Relaxed point defects in MgSiAs2 (I-42d)

Each is one defect in a periodic cell, named by the atoms that it adds and removes. Nearby atoms may have rearranged, and its site needn't be the most stable one. Unless it was free, the lattice is the bulk crystal's, which may come from another functional.

One interstitial H atom (As24HMg12Si12, charge +1), relaxed in r2SCAN:
49
Lattice="-8.8759 2.9586 -5.3446 -2.9586 8.8759 5.3446 2.9586 8.8759 -5.3446" pbc="T T T"
Mg -5.926 8.819 -8.051
Si -2.881 11.712 -7.949
Mg -6.218 14.95 -7.813
As -7.409 7.141 -6.687
As -4.457 10.509 -6.694
As -7.437 13.023 -6.668
Si -5.844 5.928 -5.435
Si -5.914 11.795 -5.354
Mg -2.963 8.84 -5.337
Mg 2.835 8.837 -5.314
Si -0.015 11.816 -5.325
Mg -2.971 14.776 -5.316
Si -5.941 17.726 -5.344
As -7.033 4.296 -4.093
As 1.215 7.332 -3.984
As -4.649 7.355 -4.003
As -7.186 10.312 -4.036
As -1.276 10.329 -4.005
As -4.654 13.274 -4.023
As -7.192 16.216 -4.041
H -7.331 5.367 -3.027
Mg -2.957 5.861 -2.687
Si -5.932 8.841 -2.7
Si -0.047 8.824 -2.679
Mg -8.894 11.782 -2.719
Mg -2.971 11.805 -2.676
Si -5.918 14.75 -2.703
Si -0.039 14.813 -2.654
Mg -2.971 17.717 -2.632
As -4.458 10.103 -1.358
As -7.394 13.466 -1.389
As -1.501 1.687 -1.318
As -4.445 4.205 -1.308
As -7.4 7.591 -1.33
As -1.519 7.571 -1.342
As -10.374 10.157 -1.297
As -1.492 13.502 -1.341
As -4.465 16.015 -1.332
Mg 0 5.901 -0.036
Si -2.994 8.842 -0.015
Mg -5.917 11.794 -0.018
Mg -0.051 11.785 0.004
Si -2.988 14.743 -0.012
As -1.741 4.49 1.308
As -4.258 7.394 1.348
As -7.589 10.299 1.328
As -1.722 10.305 1.33
As -4.235 13.258 1.33
Si -2.97 11.784 2.661

One interstitial H atom (As24HMg12Si12, charge -1), loosely relaxed in r2SCAN:
49
Lattice="-8.8759 2.9586 -5.3446 -2.9586 8.8759 5.3446 2.9586 8.8759 -5.3446" pbc="T T T"
Mg -5.995 8.828 -8.064
Si -2.96 11.824 -8.018
As -4.46 10.568 -6.7
As -7.443 13.181 -6.661
As -7.425 7.145 -6.639
Mg -2.905 8.827 -5.469
Si -5.934 11.879 -5.388
Mg -8.848 2.963 -5.329
Si -5.908 5.924 -5.331
As -1.3 10.39 -4.077
As -4.679 13.363 -4.052
As -7.169 4.446 -3.994
As -4.646 7.448 -4.039
As -7.201 10.397 -4.044
As -7.142 16.3 -3.992
As 1.307 7.523 -3.916
Mg -3.013 11.845 -2.796
Mg -8.885 5.946 -2.692
Mg -2.946 5.969 -2.727
Si -5.928 8.917 -2.71
Si -0.034 8.978 -2.693
Mg -8.886 11.874 -2.695
Si -5.858 14.851 -2.624
Mg -3.027 17.651 -2.6
As -1.438 13.489 -1.575
As -4.417 4.244 -1.376
As -7.385 7.636 -1.359
As -1.501 7.684 -1.375
As -10.348 10.148 -1.353
As -4.457 10.2 -1.366
As -1.505 1.632 -1.32
As -7.399 13.553 -1.348
As -4.329 15.902 -1.194
Mg 0.011 5.981 -0.087
Si -2.948 2.975 -0.035
Mg -5.893 5.933 -0.013
Si -8.86 8.895 -0.004
Si -2.976 8.939 -0.031
Mg -5.919 11.878 0.013
Mg -0.057 11.982 0.017
Si -2.517 14.495 0.296
H -1.416 13.721 1.128
As -1.641 4.473 1.248
As -4.211 7.443 1.305
As -1.697 10.395 1.316
As -7.58 10.355 1.351
As -4.208 13.291 1.397
Si -2.918 5.935 2.581
Si -2.995 11.784 2.715

One interstitial H atom (As24HMg12Si12, atomic moments summing to 0.4 μB), relaxed in r2SCAN:
49
Lattice="-8.8759 2.9586 -5.3446 -2.9586 8.8759 5.3446 2.9586 8.8759 -5.3446" pbc="T T T"
Mg -5.933 8.824 -8.019
Si -2.896 11.729 -8.012
Mg -5.95 14.8 -7.978
As -7.429 7.145 -6.672
As -4.453 10.538 -6.7
As -7.427 13.075 -6.717
Si -5.925 5.903 -5.362
Si -5.929 11.837 -5.387
Si -5.969 17.755 -5.37
Mg -2.984 8.845 -5.345
Mg 2.899 8.852 -5.292
Si 0.013 11.798 -5.347
As -7.204 10.364 -4.055
As -4.663 13.31 -4.053
As -7.133 4.396 -3.973
As 1.233 7.342 -3.99
As -4.676 7.377 -3.997
As -1.275 10.325 -4.029
As -7.206 16.242 -4.038
Mg -2.97 5.886 -2.687
Si -0.036 8.838 -2.687
Si -5.944 8.902 -2.715
Mg -8.904 11.819 -2.683
Mg -2.968 11.833 -2.727
Si -5.925 14.767 -2.706
Si -0.046 14.787 -2.713
Mg -2.952 17.686 -2.687
H -7.181 4.944 -2.157
As -7.448 7.68 -1.389
As -4.446 10.145 -1.378
As -7.413 13.509 -1.354
As -1.502 13.51 -1.36
As -1.48 1.65 -1.338
As -4.409 4.16 -1.341
As -1.514 7.589 -1.348
As -10.417 10.158 -1.338
As -4.463 16.03 -1.336
Mg -6.025 5.859 -0.188
Mg -0.025 5.903 -0.012
Si -3.005 8.852 -0.029
Mg -5.931 11.813 -0.025
Mg -0.032 11.806 -0.03
Si -2.985 14.755 -0.015
As -4.294 7.331 1.243
As -1.699 4.419 1.339
As -7.592 10.29 1.31
As -1.719 10.319 1.311
As -4.244 13.275 1.329
Si -2.972 11.791 2.655
